Relaxed structures: P63/mmc Nb2AlC(0001) on P-31m Ta2N(0001)

3 cells of Nb2AlC(0001) on 1 of Ta2N(0001), with [1-100] along [11-20]; the film is strained by −1.6% and −1.6% in the plane and +1.4% along its normal. The learned potential PET-MAD placed the film on the substrate, for up to three pairs of terminations. DFT then relaxed up to 6 Å on each side of the interface, with the rest of the substrate held and the rest of the film rigid, and the same atoms of each slab alone.

The interface (6 Al, 6 C, 9 N, 12 Nb and 18 Ta atoms), relaxed in r2SCAN+rVV10:
51
Lattice="5.2791 0 0 -2.6396 4.5719 0 0 0 40.96" pbc="T T F"
N 2.642 1.527 6.713
Ta 1.798 0.024 7.679
Ta 4.363 1.557 7.683
Ta 1.758 3.008 7.675
N 0.003 0.004 8.887
Ta 3.515 0 10.062
Ta 0.887 1.527 10.067
Ta 3.519 3.042 10.06
N 2.642 1.526 11.311
N -0.001 3.049 11.307
Ta 1.76 0 12.558
Ta -0.88 1.524 12.558
Ta 1.76 3.048 12.558
N 0 0 13.771
Ta 3.519 0 14.984
Ta 0.88 1.524 14.984
Ta -1.76 3.048 14.984
N 2.642 1.524 16.229
N -0.001 3.05 16.227
Ta -0.874 1.532 17.479
Ta 1.756 3.053 17.472
Ta -0.875 4.569 17.477
N 2.64 4.57 18.672
Ta 0.879 1.519 19.911
Ta 3.518 3.042 19.901
Ta 0.872 4.566 19.896
N -0.005 3.049 21.054
Nb -0.871 1.55 22.407
Nb 1.725 3.055 22.413
Nb -0.878 4.551 22.407
C 5.272 0.002 23.67
C 2.631 1.526 23.669
C -0.008 3.05 23.76
Nb 3.518 0.012 24.969
Nb 0.877 1.514 24.967
Nb 3.501 3.05 24.966
Al 4.39 1.522 27.219
Al 1.75 3.046 27.219
Al -0.89 4.57 27.219
Nb 3.509 0 29.476
Nb 0.869 1.524 29.476
Nb 3.508 3.048 29.476
C 2.627 1.522 30.748
C -0.012 3.046 30.748
C 2.627 4.57 30.748
Nb 1.747 0 32.005
Nb 4.386 1.524 32.005
Nb 1.747 3.048 32.005
Al 3.514 0.009 34.249
Al 0.874 1.533 34.249
Al -1.765 3.057 34.249

The strained slab of P63/mmc Nb2AlC(0001) alone (6 Al, 6 C and 12 Nb atoms), relaxed in r2SCAN+rVV10:
24
Lattice="5.2791 0 0 -2.6396 4.5719 0 0 0 25.6" pbc="T T F"
Nb 1.765 0.018 6.893
Nb -0.874 1.542 6.893
Nb 1.765 3.066 6.893
C 0 0.008 8.104
C 2.64 1.532 8.104
C 0 3.056 8.104
Nb 3.516 0.003 9.382
Nb 0.877 1.527 9.382
Nb 3.516 3.051 9.382
Al 1.758 0.004 11.654
Al -0.881 1.528 11.654
Al 1.758 3.052 11.654
Nb 3.517 0.006 13.91
Nb 0.877 1.53 13.91
Nb -1.763 3.054 13.91
C 5.275 0.004 15.183
C 2.635 1.528 15.183
C -0.004 3.052 15.183
Nb 1.755 0.006 16.439
Nb 4.394 1.53 16.439
Nb 1.755 3.054 16.439
Al 3.522 0.015 18.683
Al 0.883 1.539 18.683
Al -1.757 3.063 18.683

The interface (6 Al, 6 C, 9 N, 12 Nb and 18 Ta atoms), relaxed in r2SCAN+rVV10:
51
Lattice="5.2791 0 0 -2.6396 4.5719 0 0 0 40.96" pbc="T T F"
N 2.641 1.526 6.761
N 0.004 3.047 6.758
Ta 1.799 0.001 7.707
Ta -0.899 1.562 7.708
Ta 1.743 3.018 7.706
N 0.003 0.003 8.938
Ta 0.882 1.527 10.125
Ta 3.521 3.045 10.121
Ta 0.879 4.571 10.122
N 2.64 1.526 11.362
N 0 3.049 11.362
Ta 1.76 0 12.615
Ta -0.88 1.524 12.615
Ta 1.76 3.048 12.615
N 0 0 13.828
Ta 3.518 0 15.038
Ta 0.884 1.53 15.035
Ta -1.759 3.046 15.037
N 2.638 1.523 16.285
N 0.001 3.046 16.285
Ta 4.399 1.521 17.523
Ta 1.759 3.046 17.526
Ta -0.882 4.569 17.523
N 0.001 0 18.713
Ta 3.48 0.007 19.935
Ta 0.906 1.564 19.935
Ta -1.73 3.016 19.934
Nb 0.02 0.016 22.387
Nb 2.659 1.541 22.424
Nb 0.02 3.064 22.424
C 1.774 0.015 23.666
C -0.86 1.535 23.666
C 1.779 3.063 23.667
Nb 0.894 1.53 24.949
Nb 3.54 0.011 24.952
Nb -1.746 3.063 24.952
Al 0.019 0.016 27.202
Al 2.658 1.54 27.202
Al 0.019 3.064 27.202
Nb 3.539 0.014 29.458
Nb 0.9 1.538 29.458
Nb -1.74 3.062 29.458
C 1.777 0.014 30.731
C -0.862 1.538 30.731
C 1.777 3.062 30.731
Nb 0.019 0.012 31.987
Nb 2.659 1.536 31.987
Nb 0.019 3.06 31.987
Al 3.549 0.014 34.231
Al 0.91 1.538 34.231
Al -1.73 3.062 34.231

The interface (6 Al, 6 C, 9 N, 12 Nb and 18 Ta atoms), relaxed in r2SCAN+rVV10:
51
Lattice="5.2791 0 0 -2.6396 4.5719 0 0 0 40.32" pbc="T T F"
Ta 1.82 0.002 6.872
Ta -0.909 1.582 6.874
Ta 1.73 3.003 6.871
N 0.001 0.003 8.022
Ta 0.879 1.52 9.226
Ta -1.76 3.051 9.224
Ta 0.886 4.571 9.225
N 2.641 1.526 10.463
N 0.001 3.049 10.463
Ta 1.76 0 11.709
Ta -0.88 1.524 11.709
Ta 1.76 3.048 11.709
N 0 0 12.922
Ta 3.519 0 14.135
Ta 0.88 1.524 14.135
Ta -1.76 3.048 14.135
N 2.641 1.525 15.385
N 0 3.05 15.385
Ta 1.763 0.005 16.633
Ta -0.878 1.529 16.632
Ta 1.765 3.057 16.628
N 0 0.002 17.835
Ta 3.505 0.001 19.052
Ta 0.887 1.539 19.051
Ta -1.754 3.037 19.052
N 2.638 1.525 20.272
N 0 3.049 20.272
Nb 4.383 1.547 21.624
Nb 1.746 3.026 21.627
Nb -0.855 4.571 21.624
C 0.885 1.535 22.915
C 3.521 3.034 22.919
C 0.865 4.567 22.919
Nb 2.635 4.567 24.147
Nb 2.635 1.519 24.169
Nb -0.004 3.043 24.169
Al 4.394 1.519 26.438
Al 1.755 3.043 26.438
Al -0.885 4.567 26.438
Nb 2.636 1.517 28.694
Nb -0.004 3.041 28.694
Nb 2.636 4.565 28.694
C 0.874 1.517 29.967
C 3.513 3.041 29.967
C 0.874 4.565 29.967
Nb 4.395 1.515 31.223
Nb 1.755 3.039 31.223
Nb -0.884 4.563 31.223
Al 2.646 1.518 33.467
Al 0.006 3.042 33.467
Al -2.633 4.566 33.467
